Relaxed structures from a DFT study of Mo on Hf's site in a stack of monoclinic HfO2(010) between Mo(110) electrodes with 5.6 more O per nm²

They can include metastable forms and reference structures, such as a clean host or a free molecule. Learned potentials proposed many of the starting structures, and made any amorphous part.

A periodic cell (Hf55Mo76O124, net moment 1.8 μB), relaxed in r2SCAN:
255
Lattice="10.59 0 0 -1.6816 10.0883 0 -0.1836 -0.7258 30.254" pbc="T T T"
Mo 7.858 5.639 0.012
Mo 7.558 0.491 0.107
Mo 4.971 2.484 0.053
Mo 7.63 3.085 0.093
Mo -0.214 3.83 0.127
Mo -0.068 6.454 0.074
Mo 8.114 8.345 0.064
Mo 0.19 9.11 0.118
Mo 3.745 3.435 2.141
Mo 3.987 6.12 2.129
Mo 4.22 8.787 2.119
Mo 0.767 0.043 2.163
Mo 3.476 0.72 2.175
Mo 6.17 1.384 2.153
Mo 8.953 2.091 2.244
Mo 1.017 2.715 2.18
Mo 6.442 4.104 2.246
Mo 9.127 4.775 2.248
Mo 1.29 5.446 2.222
Mo 6.656 6.783 2.215
Mo -1.186 7.419 2.227
Mo 1.521 8.099 2.211
Mo 6.981 9.493 2.155
Mo 7.41 0.407 4.389
Mo 10.107 1.069 4.404
Mo 2.248 1.748 4.386
Mo 4.944 2.418 4.378
Mo 7.659 3.099 4.392
Mo -0.203 3.767 4.434
Mo 2.51 4.456 4.391
Mo 5.186 5.105 4.406
Mo 7.92 5.779 4.437
Mo 0.043 6.444 4.443
Mo 2.769 7.14 4.407
Mo 5.473 7.796 4.394
Mo 8.191 8.474 4.432
Mo 0.3 9.135 4.422
Mo 3.022 9.81 4.372
Mo 6.199 1.387 6.527
Mo 3.499 0.75 6.595
Mo 8.916 2.067 6.614
Mo 1.058 2.77 6.551
Mo 3.724 3.442 6.647
Mo 6.403 4.089 6.574
Mo 9.161 4.777 6.639
Mo 6.671 6.775 6.623
Mo 1.525 8.14 6.632
Mo 4.248 8.816 6.62
Mo 6.954 9.446 6.631
Mo 0.77 0.04 6.655
Mo 1.269 5.463 6.669
Mo 3.966 6.13 6.664
Mo -1.2 7.431 6.688
Mo 10.197 1.297 8.683
Mo 5.025 2.363 8.743
Mo 7.576 2.951 8.707
Mo 7.866 5.63 8.743
Mo 0.262 9.197 8.732
Mo 3.07 9.846 8.661
Mo 7.411 0.398 8.84
Mo 2.25 1.733 8.799
Mo 2.41 4.313 8.826
Mo -0.203 3.908 8.872
Mo 5.285 5.094 8.852
Mo 2.7 7.235 8.887
Mo 5.465 7.756 8.855
Mo 8.005 8.432 8.911
Mo 0.073 6.546 8.955
O 9.328 0.082 9.99
O 3.548 5.459 10.061
O 9.405 5.424 10.227
O -0.91 8.147 10.213
O -0.27 2.543 10.55
O 4.067 7.918 10.529
O 2.147 0.265 10.618
O 2.394 2.911 10.552
O 6.807 7.845 10.591
O 5.036 2.807 10.701
O 7.7 2.956 10.716
O 6.483 5.235 10.681
O 1.372 7.11 10.654
O 7.014 0.357 10.932
Hf 8.781 1.418 11.537
Hf 3.672 1.489 11.499
Hf 8.025 6.408 11.554
Hf 2.927 6.444 11.748
Hf 0.303 8.685 11.894
Hf 0.967 3.426 11.976
Mo 6.356 3.634 12.002
Hf 5.47 8.741 11.985
O 2.081 9.719 12.479
O 2.593 4.69 12.638
O 8.878 -0.304 12.688
O 7.925 4.774 12.764
O -1.184 7.356 12.871
O -0.403 2.234 13.06
O 2.273 2.194 13.054
O 4.932 2.319 13.095
O 7.563 2.284 13.144
O 6.76 7.305 13.125
O 4.12 7.392 13.092
O 1.489 7.362 13.171
O 0.047 4.751 13.302
O 5.283 4.825 13.35
O -0.641 9.755 13.399
O 6.299 -0.302 13.567
Hf 3.686 3.704 14.111
Hf 8.974 3.678 14.126
Hf 8.172 8.708 14.076
Hf 2.867 8.78 14.166
Hf 0.155 6.438 14.529
Hf 0.984 1.364 14.578
Hf 6.273 1.451 14.589
Hf 5.466 6.461 14.573
O 9.856 0.339 15.228
O 4.486 0.422 15.213
O 3.703 5.423 15.227
O 9.025 5.407 15.228
O 2.398 2.798 15.578
O 7.71 2.819 15.629
O -1.041 7.834 15.631
O 1.592 7.867 15.645
O 6.895 7.865 15.613
O -0.235 2.802 15.673
O 5.042 2.85 15.71
O 4.233 7.858 15.701
O 1.072 5.4 16.006
O 6.371 5.404 16.045
O 1.884 0.366 16.088
O 7.171 0.396 16.111
Hf 3.624 1.447 16.741
Hf 8.937 1.415 16.717
Hf 2.805 6.474 16.719
Hf 8.105 6.47 16.706
Hf 1.05 3.678 17.139
Hf 0.225 8.705 17.147
Hf 6.353 3.68 17.167
Hf 5.521 8.726 17.158
O 3.649 -0.314 17.816
O 8.951 -0.318 17.815
O 2.794 4.723 17.803
O 8.095 4.734 17.814
O -0.37 2.289 18.192
O 4.923 2.288 18.213
O -1.205 7.341 18.174
O 4.084 7.335 18.207
O 2.269 2.298 18.27
O 7.576 2.292 18.28
O 1.44 7.326 18.282
O 6.738 7.33 18.274
O 0.153 4.733 18.637
O 1.012 -0.327 18.67
O 6.302 -0.329 18.68
O 5.443 4.735 18.657
Hf 3.702 3.696 19.314
Hf 9 3.685 19.303
Hf 2.863 8.728 19.312
Hf 8.166 8.724 19.308
Hf 0.993 1.413 19.744
Hf 5.444 6.478 19.745
Hf 6.294 1.42 19.751
Hf 0.158 6.46 19.751
O 4.547 0.372 20.419
O 9.842 0.376 20.405
O 3.697 5.429 20.406
O 8.996 5.429 20.393
O 2.426 2.807 20.791
O 7.718 2.819 20.78
O 1.582 7.865 20.793
O 6.873 7.872 20.784
O -0.224 2.816 20.86
O 5.068 2.815 20.866
O -1.063 7.856 20.866
O 4.226 7.854 20.894
O 1.063 5.415 21.243
O 6.349 5.43 21.238
O 1.899 0.38 21.261
O 7.198 0.38 21.256
Hf 3.643 1.42 21.905
Hf 8.941 1.435 21.9
Hf 2.798 6.479 21.919
Hf 8.089 6.482 21.894
Hf 1.067 3.661 22.333
Hf 6.353 3.689 22.321
Hf 0.226 8.721 22.341
Hf 5.505 8.729 22.351
O 3.639 -0.303 23.041
O 8.938 -0.297 23.02
O 2.805 4.73 22.996
O 8.098 4.74 22.967
O -0.352 2.275 23.378
O 4.923 2.288 23.374
O 7.575 2.298 23.422
O 1.433 7.334 23.434
O 4.068 7.348 23.433
O 6.722 7.338 23.439
O -1.213 7.353 23.384
O 2.285 2.288 23.481
O 6.263 -0.303 23.83
O 0.162 4.729 23.81
O 5.445 4.729 23.829
O 1.03 -0.312 23.864
Hf 3.699 3.682 24.482
Hf 9.002 3.698 24.455
Hf 2.87 8.766 24.535
Hf 8.184 8.755 24.475
Hf 6.271 1.451 24.911
Hf 0.165 6.44 24.909
Hf 5.455 6.453 24.937
Hf 1.031 1.4 24.992
O 3.729 5.366 25.634
O 9.007 5.429 25.572
O 9.952 0.321 25.693
O 4.608 0.366 25.736
O 7.681 2.875 25.892
O 1.599 7.805 25.923
O 6.931 7.872 25.915
O -0.267 2.815 25.989
O 5.078 2.828 26.014
O 2.379 2.879 25.998
O -1.021 7.855 26.09
O 4.253 7.777 26.187
O 7.295 0.341 26.269
O 1.03 5.412 26.438
O 6.399 5.478 26.42
O 2.087 0.365 26.48
Hf 8.879 1.519 27.041
Hf 2.785 6.369 27.126
Hf 8.158 6.505 27.125
Hf 3.682 1.671 27.154
Hf 0.301 8.653 27.435
Hf 5.684 8.761 27.378
Hf 6.418 3.742 27.517
Hf 0.873 3.616 27.585
O 8.08 4.835 28.232
O 7.39 2.188 28.326
O 8.704 -0.091 28.393
O -0.46 2.236 28.495
O 2.165 2.347 28.522
O 4.724 3.059 28.507
O 2.141 4.944 28.542
O 6.802 7.384 28.49
O 1.97 7.801 28.453
O -0.89 7.207 28.654
O 3.935 0.48 28.844
O 4.213 6.067 28.835
O 1.102 -0.274 28.933
O 4.494 8.793 29.036
Mo 9.922 0.378 30.079
Mo 2.128 1.004 30.207
Mo 2.18 3.664 30.24
Mo 5.012 4.461 30.174
Mo 2.478 6.345 30.172
Mo 5.389 7.07 30.181
Mo 2.663 8.998 30.194
